Relaxed point defects in Y4Al4O11 (P1)

Each is one defect in a periodic cell, named by the atoms that it adds and removes. Nearby atoms may have rearranged, and its site needn't be the most stable one. Unless it was free, the lattice is the bulk crystal's, which may come from another functional.

One Y vacancy (Al16O44Y15, charge -3), relaxed in r2SCAN:
75
Lattice="10.3658 -0.0082 0.0011 5.1541 -5.3199 -7.3733 -5.1737 5.3062 -7.3775" pbc="T T T"
Al 2.625 0.269 -12.867
Al 7.823 0.251 -12.886
O 1.106 -0.878 -12.573
O 6.292 -0.838 -12.543
O 9.938 -2.566 -11.062
O 4.772 -2.526 -11.054
O 8.281 0.144 -11.051
Y 0.186 0.605 -11.069
Y 5.227 0.595 -11.058
Y 2.53 -2.193 -11.017
Y 7.734 -2.119 -11.022
O 3.019 0.084 -11.046
O 6.289 -0.828 -9.559
O 1.093 -0.855 -9.535
Al 0.133 2.913 -9.251
Al 5.214 -2.405 -9.222
Al 10.398 -2.429 -9.212
Al 2.611 0.282 -9.23
Al 7.823 0.262 -9.226
Al 5.191 2.951 -9.23
O 4.118 -3.938 -8.877
O 9.297 -3.94 -8.85
O 3.695 -1.294 -8.89
O 8.866 -1.319 -8.889
O -1.047 1.371 -8.885
O 4.151 1.372 -8.91
O -1.456 4.002 -8.883
O 3.801 4.08 -8.799
O 7.41 -4.95 -7.375
O 12.548 -4.942 -7.361
Y 2.69 -2.69 -7.356
O 5.649 -2.29 -7.399
O 10.841 -2.288 -7.359
Y 0.001 0.006 -7.402
Y 5.182 -0.025 -7.373
O 2.221 0.378 -7.366
O 7.394 0.377 -7.39
Y -2.468 2.627 -7.364
Y 2.706 2.642 -7.414
O 5.684 3.026 -7.379
Y 0.013 5.286 -7.375
Y 5.188 -5.289 -7.335
Y 7.867 -2.666 -7.275
O 0.495 3.022 -7.339
O 4.121 -3.939 -5.859
O 3.711 -1.289 -5.866
O 8.966 -1.219 -5.913
O -1.015 1.371 -5.851
O 4.149 1.372 -5.889
O -1.442 4.034 -5.855
O 3.721 4.016 -5.855
O 9.337 -3.943 -5.811
Al 5.273 -2.371 -5.488
Al 10.377 -2.361 -5.485
Al 7.824 0.186 -5.481
Al 2.661 0.267 -5.512
Al 0.057 2.921 -5.508
Al 5.226 2.906 -5.529
O 6.667 -3.57 -5.298
O 6.244 -0.779 -5.332
O 11.938 -3.503 -5.211
O 1.149 -0.809 -5.205
O 1.577 1.821 -5.165
O 6.738 1.819 -5.219
O 4.763 -2.473 -3.684
O 10.182 -2.457 -3.662
O 3.107 0.159 -3.669
O 8.174 0.334 -3.656
Y 0.038 0.494 -3.69
Y 5.375 0.472 -3.684
Y 2.505 -2.119 -3.649
O 1.153 -0.794 -2.138
O 6.247 -0.762 -2.033
Al 7.844 0.145 -1.855
Al 2.677 0.256 -1.831

One Y vacancy (Al16O44Y15, charge -2, atomic moments summing to 0.4 μB), relaxed in r2SCAN:
75
Lattice="10.3658 -0.0082 0.0011 5.1541 -5.3199 -7.3733 -5.1737 5.3062 -7.3775" pbc="T T T"
Al 7.82 0.245 -12.89
Al 2.625 0.274 -12.855
O 1.116 -0.882 -12.577
O 6.297 -0.846 -12.563
O 4.795 -2.522 -11.052
O 9.947 -2.544 -11.062
O 8.27 0.138 -11.055
Y 0.143 0.579 -11.098
Y 5.243 0.577 -11.063
Y 2.549 -2.223 -11.036
Y 7.729 -2.131 -11.017
O 3.033 0.077 -11.026
O 1.11 -0.809 -9.532
O 6.299 -0.834 -9.544
Al 5.234 -2.423 -9.211
Al 10.407 -2.419 -9.211
Al 2.695 0.163 -9.202
Al 7.84 0.263 -9.227
Al -0.001 3.004 -9.243
Al 5.171 2.953 -9.231
O 4.12 -3.949 -8.88
O 9.295 -3.934 -8.858
O 3.72 -1.323 -8.869
O 8.884 -1.306 -8.887
O -0.975 1.377 -8.917
O 4.121 1.37 -8.918
O -1.502 4.016 -8.875
O 3.779 4.066 -8.805
Y 10.337 -5.313 -7.359
O 12.548 -4.959 -7.369
O 7.407 -4.936 -7.367
O 5.659 -2.299 -7.386
O 10.841 -2.296 -7.359
Y 5.218 -0.022 -7.362
Y 10.344 -0.021 -7.373
O 2.194 0.418 -7.411
O 7.433 0.379 -7.389
Y 2.729 2.667 -7.368
O 0.507 3.015 -7.387
O 5.666 3.018 -7.385
Y 5.193 -5.284 -7.347
Y 2.694 -2.714 -7.345
Y 7.873 -2.664 -7.273
Y -2.493 2.632 -7.337
O 3.704 -1.285 -5.873
O 8.966 -1.225 -5.894
O 4.147 1.373 -5.89
O -1.431 4.037 -5.86
O 4.126 -3.949 -5.848
O 9.334 -3.942 -5.8
O -1.014 1.379 -5.842
O 3.73 4.018 -5.848
Al 5.276 -2.368 -5.482
Al 10.378 -2.37 -5.484
Al 7.825 0.181 -5.471
Al 2.657 0.269 -5.524
Al 0.064 2.92 -5.523
Al 5.229 2.911 -5.526
O 6.661 -3.574 -5.262
O 6.238 -0.769 -5.337
O 11.941 -3.508 -5.225
O 1.144 -0.803 -5.221
O 1.585 1.828 -5.191
O 6.737 1.82 -5.235
O 4.765 -2.476 -3.672
O 10.218 -2.47 -3.658
Y 2.476 -2.105 -3.66
O 3.093 0.167 -3.672
O 8.163 0.355 -3.652
Y 0.034 0.499 -3.692
Y 5.358 0.492 -3.692
O 1.135 -0.791 -2.135
O 6.22 -0.771 -2.049
Al 7.834 0.133 -1.858
Al 2.655 0.278 -1.832

One Al vacancy (Al15O44Y16, charge -1), relaxed in r2SCAN:
75
Lattice="10.3658 -0.0082 0.0011 5.1541 -5.3199 -7.3733 -5.1737 5.3062 -7.3775" pbc="T T T"
Al 2.659 0.271 -12.901
Al 7.776 0.258 -12.902
O 1.112 -0.817 -12.573
O 6.315 -0.872 -12.541
O 9.987 -2.481 -11.061
Y 2.532 -2.125 -11.083
O 8.181 0.159 -11.065
Y -0.015 0.569 -11.072
Y 5.286 0.573 -11.113
O 4.755 -2.522 -11.042
Y 7.744 -2.145 -11.016
O 3.031 0.187 -10.999
O 6.269 -0.837 -9.541
O 1.113 -0.695 -9.527
Al 5.238 -2.43 -9.2
Al 10.418 -2.402 -9.208
Al 2.749 0.092 -9.154
Al 7.802 0.174 -9.199
Al 5.194 2.933 -9.24
O -1.129 1.262 -8.968
O 9.325 -3.959 -8.926
O 8.856 -1.357 -8.928
O 4.021 1.406 -8.905
O 3.681 4.004 -8.862
O -1.635 4.078 -8.894
O 4.141 -3.948 -8.843
O 3.729 -1.348 -8.84
Y -0.009 5.065 -7.572
O 7.341 -4.882 -7.363
O 12.522 -4.926 -7.353
O 5.714 -2.267 -7.375
O 10.815 -2.223 -7.38
Y 5.206 0.019 -7.354
Y -0.029 0.066 -7.412
O 2.185 0.431 -7.416
O 7.384 0.358 -7.373
Y -2.353 2.618 -7.448
O 5.691 2.996 -7.382
Y 5.214 5.267 -7.367
Y 2.647 -2.684 -7.301
Y 7.946 -2.701 -7.334
Y 2.68 2.691 -7.266
O 0.534 2.932 -7.265
O 4.15 -3.96 -5.861
O 9.394 -3.992 -5.883
O 3.746 -1.265 -5.886
O 8.881 -1.275 -5.828
O -1.027 1.365 -5.847
O 4.149 1.372 -5.846
O -1.467 4.017 -5.844
O 3.745 4.034 -5.836
Al 5.264 -2.397 -5.57
Al 10.417 -2.373 -5.508
Al 2.639 0.234 -5.511
Al 7.832 0.291 -5.526
Al 0.064 2.92 -5.494
Al 5.266 2.916 -5.531
O 6.819 -3.467 -5.212
O 1.12 -0.823 -5.248
O 6.32 -0.797 -5.215
O 6.748 1.814 -5.185
O 11.948 -3.457 -5.146
O 1.588 1.798 -5.131
O 4.962 -2.542 -3.778
O 9.879 -2.484 -3.691
Y 7.634 -1.994 -3.666
O 3.049 0.13 -3.682
O 8.277 0.214 -3.678
Y 0.134 0.512 -3.722
Y 5.272 0.527 -3.648
Y 2.819 -2.188 -3.499
O 6.39 -0.687 -2.188
O 1.036 -0.793 -2.144
Al 2.582 0.287 -1.839
Al 7.869 0.293 -1.817

One Al vacancy (Al15O44Y16, charge -3), loosely relaxed in r2SCAN:
75
Lattice="10.3658 -0.0082 0.0011 5.1541 -5.3199 -7.3733 -5.1737 5.3062 -7.3775" pbc="T T T"
Al 2.654 0.257 -12.902
Al 7.807 0.259 -12.896
O 6.307 -0.864 -12.533
O 1.089 -0.812 -12.542
O 9.97 -2.541 -11.067
O 3.127 0.095 -11.082
O 8.236 0.133 -11.067
Y 5.322 0.596 -11.087
O 4.732 -2.528 -11.048
Y 2.498 -2.105 -11.033
Y 7.758 -2.144 -11.043
Y 0.105 0.694 -10.937
O 6.286 -0.853 -9.566
O 1.108 -0.83 -9.535
Al 2.657 0.327 -9.258
Al 5.21 -2.397 -9.218
Al 10.409 -2.414 -9.212
Al 7.808 0.169 -9.211
Al 5.247 2.924 -9.233
O 9.323 -3.96 -8.897
O 8.847 -1.38 -8.928
O 3.702 -1.291 -8.876
O -1.119 1.222 -8.923
O 4.243 1.343 -8.897
O 3.714 4.01 -8.855
O -1.646 4.096 -8.89
O 4.146 -3.934 -8.85
Y -0.005 5.068 -7.555
Y -2.33 2.586 -7.476
O 7.318 -4.86 -7.358
O 5.692 -2.272 -7.385
O 10.831 -2.228 -7.373
Y 5.158 -0.003 -7.365
Y 0.026 0.083 -7.426
O 7.35 0.339 -7.379
O 2.242 0.371 -7.353
Y 2.602 2.635 -7.406
O 5.745 3.026 -7.376
Y 5.191 5.259 -7.352
O 12.53 -4.898 -7.349
Y 7.929 -2.679 -7.321
Y 2.651 -2.639 -7.347
O 0.48 2.93 -7.24
O 9.385 -3.985 -5.903
O 4.144 -3.942 -5.882
O 3.742 -1.265 -5.883
O 8.922 -1.258 -5.875
O 4.157 1.377 -5.858
O -1.483 4.007 -5.881
O 3.725 4.014 -5.883
O -1.031 1.343 -5.839
Al 5.249 -2.397 -5.564
Al 10.406 -2.377 -5.508
Al 2.65 0.253 -5.507
Al 7.829 0.252 -5.52
Al 0.046 2.921 -5.481
Al 5.257 2.914 -5.539
O 6.798 -3.478 -5.186
O 1.15 -0.848 -5.195
O 6.323 -0.822 -5.218
O 6.752 1.803 -5.172
O 11.95 -3.46 -5.142
O 1.568 1.79 -5.131
O 4.872 -2.463 -3.797
O 9.867 -2.481 -3.691
O 3.066 0.167 -3.681
O 8.263 0.187 -3.665
Y 0.106 0.519 -3.723
Y 5.302 0.496 -3.655
Y 2.745 -2.134 -3.529
Y 7.554 -2.086 -3.533
O 1.039 -0.763 -2.159
O 6.378 -0.674 -2.129
Al 2.58 0.307 -1.834
Al 7.863 0.312 -1.816

One Al vacancy (Al15O44Y16, charge -2, atomic moments summing to 0.5 μB), loosely relaxed in r2SCAN:
75
Lattice="10.3658 -0.0082 0.0011 5.1541 -5.3199 -7.3733 -5.1737 5.3062 -7.3775" pbc="T T T"
Al 2.652 0.264 -12.898
Al 7.797 0.256 -12.897
O 1.093 -0.813 -12.555
O 6.313 -0.866 -12.531
O 9.977 -2.518 -11.065
Y 2.507 -2.121 -11.062
O 8.228 0.138 -11.068
Y 5.308 0.587 -11.096
O 4.74 -2.523 -11.044
Y 7.752 -2.148 -11.033
O 3.083 0.132 -11.041
Y 0.055 0.657 -10.994
O 6.283 -0.845 -9.555
O 1.114 -0.769 -9.53
Al 5.222 -2.41 -9.21
Al 10.418 -2.409 -9.213
Al 2.71 0.195 -9.203
Al 7.812 0.175 -9.21
Al 5.226 2.924 -9.236
O 9.321 -3.956 -8.911
O 8.857 -1.369 -8.926
O 3.712 -1.31 -8.86
O -1.105 1.231 -8.939
O 4.149 1.362 -8.893
O 3.7 4.005 -8.859
O -1.642 4.088 -8.894
O 4.145 -3.939 -8.846
Y -0.009 5.069 -7.566
Y -2.331 2.602 -7.469
O 7.327 -4.867 -7.358
O 12.528 -4.914 -7.35
O 5.701 -2.267 -7.382
O 10.821 -2.233 -7.376
Y 5.195 0.014 -7.36
Y -0.01 0.06 -7.405
O 7.38 0.346 -7.376
O 2.206 0.409 -7.394
O 5.724 3.013 -7.379
Y 5.203 5.262 -7.358
Y 2.647 -2.666 -7.327
Y 7.933 -2.688 -7.326
Y 2.637 2.668 -7.344
O 0.506 2.939 -7.249
O 4.148 -3.951 -5.875
O 9.385 -3.988 -5.892
O 3.74 -1.258 -5.897
O 8.909 -1.266 -5.857
O 4.149 1.375 -5.86
O -1.479 4.012 -5.858
O 3.73 4.016 -5.869
O -1.029 1.354 -5.837
Al 5.25 -2.393 -5.571
Al 10.409 -2.38 -5.504
Al 2.643 0.249 -5.516
Al 7.832 0.266 -5.518
Al 0.056 2.924 -5.486
Al 5.259 2.914 -5.536
O 6.8 -3.473 -5.19
O 1.138 -0.839 -5.219
O 6.324 -0.814 -5.216
O 6.747 1.804 -5.182
O 11.95 -3.46 -5.144
O 1.576 1.795 -5.137
O 4.895 -2.484 -3.796
O 9.869 -2.483 -3.688
O 3.052 0.157 -3.685
O 8.273 0.193 -3.669
Y 0.122 0.52 -3.723
Y 5.284 0.505 -3.651
Y 7.578 -2.048 -3.582
Y 2.764 -2.149 -3.519
O 1.034 -0.775 -2.154
O 6.383 -0.677 -2.153
Al 2.58 0.297 -1.836
Al 7.866 0.306 -1.817

One O vacancy (Al16O43Y16, charge +2), loosely relaxed in r2SCAN:
75
Lattice="10.3658 -0.0082 0.0011 5.1541 -5.3199 -7.3733 -5.1737 5.3062 -7.3775" pbc="T T T"
Al 7.816 0.229 -12.897
Al 2.617 0.27 -12.892
O 1.119 -0.851 -12.58
O 6.299 -0.854 -12.583
O 4.794 -2.496 -11.052
Y 2.58 -2.099 -11.096
Y 0.038 0.495 -11.118
Y 5.298 0.512 -11.061
O 9.991 -2.536 -11.027
Y 7.704 -2.145 -11.024
O 8.206 0.149 -11.044
O 3.005 0.23 -11.014
O 1.135 -0.855 -9.541
O 6.296 -0.838 -9.507
Al 5.225 -2.407 -9.211
Al 10.31 -2.347 -9.203
Al 2.692 0.16 -9.169
Al 7.81 0.266 -9.202
Al 0.013 2.892 -9.215
Al 5.247 2.904 -9.197
O 4.105 -3.92 -8.888
O 9.29 -3.901 -8.899
O 3.708 -1.318 -8.888
O 8.872 -1.263 -8.876
O -1.003 1.363 -8.91
O 4.093 1.394 -8.915
O 3.752 4.02 -8.902
O -1.37 4.092 -8.903
O 12.578 -4.99 -7.38
O 7.393 -4.929 -7.364
Y 7.824 -2.654 -7.365
O 5.622 -2.282 -7.359
O 10.863 -2.332 -7.415
Y 5.21 0.019 -7.38
O 2.178 0.439 -7.414
O 7.412 0.394 -7.359
Y -2.466 2.669 -7.352
Y 2.691 2.708 -7.358
O 5.674 3.002 -7.363
O 0.463 3.063 -7.382
Y -5.149 5.305 -7.376
Y 10.343 -5.249 -7.345
Y 2.74 -2.683 -7.306
Y 10.337 -0.014 -7.335
O 4.148 -3.96 -5.834
O 9.308 -3.924 -5.803
O 3.714 -1.262 -5.844
O 8.906 -1.307 -5.843
O -1.023 1.377 -5.834
O 4.164 1.358 -5.835
O -1.461 4.044 -5.799
O 3.752 4.015 -5.819
Al 10.441 -2.406 -5.553
Al 5.219 -2.381 -5.506
Al 2.625 0.278 -5.548
Al 7.827 0.267 -5.5
Al 0.058 2.929 -5.525
Al 5.251 2.905 -5.519
O 1.122 -0.834 -5.259
O 6.714 -3.499 -5.187
O 11.937 -3.51 -5.235
O 6.322 -0.855 -5.187
O 1.574 1.832 -5.217
O 6.756 1.803 -5.156
Y 7.886 -2.208 -3.768
Y 5.202 0.497 -3.754
O 4.753 -2.485 -3.677
O 10.082 -2.492 -3.681
Y 2.515 -2.12 -3.674
O 8.276 0.094 -3.67
O 2.999 0.185 -3.679
Y 0.151 0.536 -3.692
O 1.163 -0.858 -2.123
Al 7.901 0.23 -1.841
Al 2.656 0.269 -1.826

One O vacancy (Al16O43Y16, charge -2), loosely relaxed in r2SCAN:
75
Lattice="10.3658 -0.0082 0.0011 5.1541 -5.3199 -7.3733 -5.1737 5.3062 -7.3775" pbc="T T T"
Al 2.656 0.239 -12.925
Al 7.835 0.237 -12.86
O 1.138 -0.862 -12.607
O 6.307 -0.867 -12.544
O 9.905 -2.432 -11.085
O 3.073 0.164 -11.076
Y 0.1 0.476 -11.099
Y 5.303 0.549 -11.068
O 4.751 -2.511 -11.046
Y 7.72 -2.163 -11.016
Y 2.503 -2.114 -11.007
O 8.213 0.15 -11.034
O 1.106 -0.793 -9.531
O 6.289 -0.832 -9.525
Al 5.2 -2.396 -9.217
Al 10.435 -2.377 -9.24
Al 2.605 0.296 -9.233
Al 7.82 0.254 -9.202
Al 0.168 2.873 -9.244
Al 5.271 2.911 -9.224
O 4.101 -3.934 -8.879
O 9.288 -3.887 -8.895
O 3.69 -1.273 -8.889
O 8.89 -1.275 -8.868
O -1.043 1.372 -8.873
O 4.148 1.382 -8.923
O -1.378 4.048 -8.947
O 3.788 4.046 -8.884
O 7.386 -4.939 -7.405
Y 2.682 -2.687 -7.38
Y 7.876 -2.673 -7.356
O 5.643 -2.28 -7.382
O 10.848 -2.272 -7.364
Y 0.001 0.016 -7.366
Y 5.145 0.004 -7.364
O 2.193 0.412 -7.379
O 7.365 0.395 -7.369
Y -2.423 2.665 -7.38
Y 2.657 2.709 -7.414
O 5.718 3.019 -7.389
Y 5.194 5.29 -7.373
O 12.625 -4.993 -7.279
O 0.439 2.989 -7.325
O 4.147 -3.944 -5.856
O 9.338 -3.933 -5.862
O 3.702 -1.285 -5.868
O 8.91 -1.266 -5.867
O 4.112 1.413 -5.942
O -1.443 4.037 -5.872
O 3.763 4.037 -5.87
O -1.049 1.356 -5.817
Al 5.223 -2.395 -5.529
Al 10.406 -2.378 -5.517
Al 7.787 0.238 -5.503
Al 2.662 0.301 -5.511
Al 0.039 2.929 -5.498
Al 5.223 2.881 -5.529
O 6.734 -3.529 -5.25
O 11.928 -3.491 -5.18
O 6.296 -0.874 -5.201
O 1.134 -0.822 -5.189
O 1.542 1.807 -5.154
O 6.731 1.799 -5.167
O 4.79 -2.579 -3.712
O 9.985 -2.477 -3.684
Y 2.595 -2.087 -3.671
O 8.162 0.124 -3.653
O 3.12 0.189 -3.687
Y 0.045 0.515 -3.676
Y 7.686 -2.261 -3.614
Y 5.486 0.527 -3.449
O 1.169 -0.822 -2.175
Al 2.68 0.275 -1.863
Al 7.743 0.209 -1.785
Y 5.263 0.028 -0.068

One O vacancy (Al16O43Y16, charge -4, atomic moments summing to 1.5 μB), loosely relaxed in r2SCAN:
75
Lattice="10.3658 -0.0082 0.0011 5.1541 -5.3199 -7.3733 -5.1737 5.3062 -7.3775" pbc="T T T"
Al 7.804 0.237 -12.893
Al 2.669 0.22 -12.832
O 6.274 -0.868 -12.629
O 1.154 -0.852 -12.518
O 4.823 -2.545 -11.071
O 9.982 -2.521 -11.07
Y 2.612 -2.19 -11.011
Y 7.728 -2.143 -10.956
O 3.177 0.11 -11.039
O 8.039 0.219 -11.02
Y 5.423 0.553 -11.032
Y -0.059 0.336 -10.861
O 1.331 -0.999 -9.54
O 6.327 -0.886 -9.435
Al 2.699 0.274 -9.261
Al 5.288 -2.498 -9.206
Al 10.333 -2.348 -9.233
Al 0.06 2.845 -9.224
Al 5.295 2.911 -9.216
O 4.095 -3.958 -8.908
O 9.441 -4.008 -8.879
O 3.778 -1.365 -8.886
Al 7.781 0.179 -8.913
O 4.244 1.341 -8.874
O -1.33 1.542 -8.851
O 3.753 4.043 -8.935
O -1.406 4.061 -8.941
Y 0.081 0.141 -7.568
O 6.816 0.946 -7.455
Y 5.202 -5.204 -7.381
O 7.438 -5.049 -7.361
O 12.541 -4.941 -7.379
Y 2.605 -2.653 -7.377
O 5.688 -2.453 -7.361
O 10.761 -2.238 -7.366
Y 5.016 -0.153 -7.357
O 2.375 0.317 -7.373
Y 2.79 2.625 -7.392
Y -2.587 2.879 -7.422
O 0.522 2.953 -7.395
O 5.575 3.218 -7.352
Y 0.012 5.232 -7.372
O 8.378 -0.617 -7.317
Y 8.038 -2.704 -7.228
O 4.114 -3.966 -5.85
O -1.052 1.367 -5.884
O 4.187 1.372 -5.85
O 9.405 -4.061 -5.826
O 3.747 -1.35 -5.82
Al 7.754 0.312 -5.784
O -1.427 3.985 -5.847
O 3.718 4.044 -5.802
Al 5.256 -2.492 -5.513
Al 10.381 -2.343 -5.483
Al 2.682 0.254 -5.482
Al 0.064 2.877 -5.537
Al 5.245 2.95 -5.516
O 6.323 -0.859 -5.309
O 6.807 -3.526 -5.213
O 11.924 -3.48 -5.229
O 1.245 -0.893 -5.153
O 1.566 1.763 -5.226
O 6.74 1.854 -5.137
Y 0.03 0.447 -3.798
O 4.858 -2.589 -3.676
Y 7.807 -2.094 -3.737
O 3.155 0.185 -3.68
O 8.157 0.201 -3.704
Y 5.41 0.55 -3.685
O 10.014 -2.525 -3.646
Y 2.605 -2.164 -3.604
O 6.334 -0.892 -2.157
O 1.166 -0.782 -2.182
Al 2.668 0.35 -1.879
Al 7.827 0.243 -1.846

One O vacancy (Al16O43Y16, charge +1, atomic moments summing to 0.5 μB), loosely relaxed in r2SCAN:
75
Lattice="10.3658 -0.0082 0.0011 5.1541 -5.3199 -7.3733 -5.1737 5.3062 -7.3775" pbc="T T T"
Al 7.821 0.237 -12.887
Al 2.624 0.263 -12.893
O 1.116 -0.851 -12.578
O 6.301 -0.851 -12.572
O 4.775 -2.502 -11.052
Y 2.556 -2.112 -11.074
Y 0.078 0.524 -11.091
Y 5.294 0.525 -11.059
O 9.983 -2.537 -11.037
Y 7.716 -2.148 -11.023
O 8.231 0.143 -11.046
O 3.023 0.204 -11.028
O 1.122 -0.849 -9.542
O 6.299 -0.837 -9.521
Al 5.224 -2.404 -9.215
Al 10.347 -2.376 -9.207
Al 2.672 0.192 -9.186
Al 7.819 0.261 -9.211
Al 0.046 2.897 -9.216
Al 5.249 2.905 -9.209
O 4.115 -3.929 -8.883
O 9.295 -3.917 -8.887
O 3.705 -1.306 -8.889
O 8.882 -1.28 -8.881
O -1.007 1.362 -8.9
O 4.112 1.384 -8.906
O 3.743 4.025 -8.902
O -1.395 4.068 -8.906
Y 10.352 -5.273 -7.361
O 12.579 -4.974 -7.366
O 7.384 -4.931 -7.367
Y 7.842 -2.66 -7.363
O 5.633 -2.282 -7.367
O 10.855 -2.32 -7.396
Y 5.201 0.01 -7.383
O 2.185 0.422 -7.403
O 7.41 0.392 -7.368
Y -2.464 2.667 -7.371
Y 2.685 2.693 -7.366
O 5.675 3.008 -7.37
O 0.463 3.054 -7.368
Y -5.158 5.304 -7.375
Y 2.721 -2.68 -7.329
Y 10.346 -0.022 -7.348
O 3.712 -1.268 -5.851
O 8.907 -1.295 -5.855
O 4.148 -3.951 -5.838
O 9.318 -3.937 -5.822
O -1.024 1.376 -5.843
O 4.165 1.358 -5.85
O -1.461 4.037 -5.815
O 3.745 4.017 -5.833
Al 5.22 -2.381 -5.517
Al 10.422 -2.399 -5.536
Al 2.636 0.28 -5.537
Al 7.828 0.261 -5.51
Al 0.057 2.93 -5.517
Al 5.242 2.905 -5.522
O 6.723 -3.496 -5.194
O 11.929 -3.505 -5.213
O 1.129 -0.836 -5.235
O 6.316 -0.848 -5.203
O 1.568 1.826 -5.2
O 6.755 1.805 -5.177
O 4.771 -2.475 -3.684
O 10.029 -2.492 -3.681
Y 7.808 -2.165 -3.708
Y 2.53 -2.12 -3.663
O 8.26 0.128 -3.677
O 3.034 0.175 -3.678
Y 0.135 0.535 -3.686
Y 5.267 0.502 -3.7
O 1.155 -0.844 -2.137
Al 7.86 0.249 -1.842
Al 2.655 0.271 -1.831

One O vacancy (Al16O43Y16, charge -1, atomic moments summing to 0.7 μB), loosely relaxed in r2SCAN:
75
Lattice="10.3658 -0.0082 0.0011 5.1541 -5.3199 -7.3733 -5.1737 5.3062 -7.3775" pbc="T T T"
Al 2.644 0.246 -12.911
Al 7.828 0.242 -12.873
O 1.128 -0.859 -12.587
O 6.307 -0.86 -12.555
O 4.753 -2.507 -11.051
O 9.95 -2.504 -11.061
O 3.061 0.171 -11.063
Y 0.109 0.514 -11.082
Y 5.298 0.543 -11.065
Y 7.73 -2.158 -11.019
Y 2.516 -2.118 -11.017
O 8.231 0.144 -11.04
O 1.107 -0.819 -9.536
O 6.297 -0.836 -9.53
Al 5.207 -2.398 -9.22
Al 10.413 -2.396 -9.219
Al 2.622 0.274 -9.221
Al 7.823 0.253 -9.209
Al 0.137 2.888 -9.229
Al 5.263 2.911 -9.219
O 4.102 -3.933 -8.887
O 9.279 -3.901 -8.881
O 3.697 -1.275 -8.89
O 8.89 -1.285 -8.879
O -1.032 1.37 -8.886
O 4.143 1.382 -8.911
O -1.394 4.048 -8.929
O 3.769 4.043 -8.888
O 7.377 -4.937 -7.389
Y 2.693 -2.677 -7.368
Y 7.863 -2.668 -7.355
O 5.638 -2.284 -7.38
O 10.847 -2.286 -7.368
Y -0.004 0.004 -7.367
Y 5.165 0.004 -7.373
O 2.196 0.407 -7.381
O 7.382 0.391 -7.373
Y -2.438 2.662 -7.379
Y 2.67 2.694 -7.401
O 5.702 3.022 -7.382
Y 5.191 5.296 -7.376
O 12.596 -4.971 -7.32
O 0.453 3.013 -7.34
O 9.331 -3.938 -5.854
O 3.709 -1.278 -5.861
O 8.91 -1.274 -5.864
O 4.136 1.392 -5.904
O -1.445 4.039 -5.86
O 3.753 4.028 -5.852
O 4.145 -3.943 -5.846
O -1.035 1.362 -5.831
Al 5.223 -2.39 -5.529
Al 10.408 -2.385 -5.519
Al 7.807 0.246 -5.512
Al 2.654 0.292 -5.517
Al 0.048 2.928 -5.505
Al 5.235 2.89 -5.527
O 6.731 -3.515 -5.227
O 11.926 -3.495 -5.185
O 6.304 -0.863 -5.209
O 1.135 -0.829 -5.199
O 1.555 1.815 -5.167
O 6.742 1.798 -5.173
O 4.798 -2.515 -3.698
O 9.99 -2.483 -3.681
Y 2.575 -2.1 -3.664
O 8.192 0.13 -3.666
O 3.097 0.184 -3.681
Y 0.072 0.523 -3.681
Y 7.713 -2.217 -3.628
Y 5.396 0.498 -3.565
O 1.162 -0.828 -2.166
Al 7.769 0.233 -1.818
Al 2.665 0.274 -1.85
Y 5.229 0.025 -0.041

One O vacancy (Al16O43Y16, charge -3, atomic moments summing to 0.7 μB), loosely relaxed in r2SCAN:
75
Lattice="10.3658 -0.0082 0.0011 5.1541 -5.3199 -7.3733 -5.1737 5.3062 -7.3775" pbc="T T T"
Al 7.796 0.231 -12.889
Al 2.67 0.222 -12.834
O 6.274 -0.863 -12.613
O 1.138 -0.838 -12.516
O 4.803 -2.537 -11.071
O 9.993 -2.523 -11.075
Y 2.596 -2.176 -11.013
O 3.161 0.124 -11.032
O 8.055 0.218 -11.012
Y 5.422 0.546 -11.022
Y 7.73 -2.156 -10.947
Y -0.061 0.363 -10.938
O 1.264 -0.918 -9.536
O 6.323 -0.887 -9.428
Al 5.281 -2.502 -9.212
Al 10.315 -2.336 -9.236
Al 2.703 0.237 -9.245
Al 0.07 2.883 -9.233
Al 5.289 2.922 -9.213
O -1.418 4.032 -8.959
O 4.09 -3.965 -8.907
O 9.438 -4.016 -8.888
O 3.752 -1.361 -8.892
Al 7.848 0.123 -8.922
O -1.138 1.429 -8.857
O 4.187 1.365 -8.878
O 3.725 4.02 -8.938
O 6.853 0.94 -7.49
Y 5.208 -5.203 -7.385
O 7.442 -5.052 -7.361
O 12.544 -4.944 -7.374
Y 2.618 -2.671 -7.363
O 5.67 -2.451 -7.362
O 10.77 -2.25 -7.369
Y 5.035 -0.142 -7.371
Y 0.096 0.086 -7.436
O 2.368 0.318 -7.369
Y 2.779 2.635 -7.36
Y -2.567 2.861 -7.437
O 0.522 2.982 -7.391
O 5.588 3.216 -7.357
Y 0.011 5.246 -7.369
O 8.389 -0.628 -7.284
Y 8.02 -2.712 -7.243
O -1.045 1.365 -5.886
O 4.189 1.375 -5.859
O 9.402 -4.056 -5.82
O 4.13 -3.986 -5.82
O 3.747 -1.343 -5.824
Al 7.749 0.322 -5.769
O -1.441 3.987 -5.842
O 3.717 4.038 -5.796
Al 5.254 -2.478 -5.515
Al 10.378 -2.372 -5.48
Al 2.689 0.26 -5.488
Al 0.059 2.894 -5.531
Al 5.249 2.946 -5.523
O 6.33 -0.86 -5.311
O 6.795 -3.528 -5.206
O 11.927 -3.48 -5.227
O 1.222 -0.873 -5.193
O 1.564 1.771 -5.242
O 6.746 1.856 -5.15
Y 0.032 0.465 -3.785
O 4.841 -2.581 -3.681
Y 7.817 -2.098 -3.744
O 3.138 0.195 -3.685
O 8.155 0.195 -3.709
Y 5.4 0.555 -3.686
O 10.021 -2.526 -3.645
Y 2.591 -2.131 -3.631
O 6.329 -0.878 -2.163
O 1.153 -0.772 -2.184
Al 2.66 0.355 -1.879
Al 7.824 0.241 -1.847
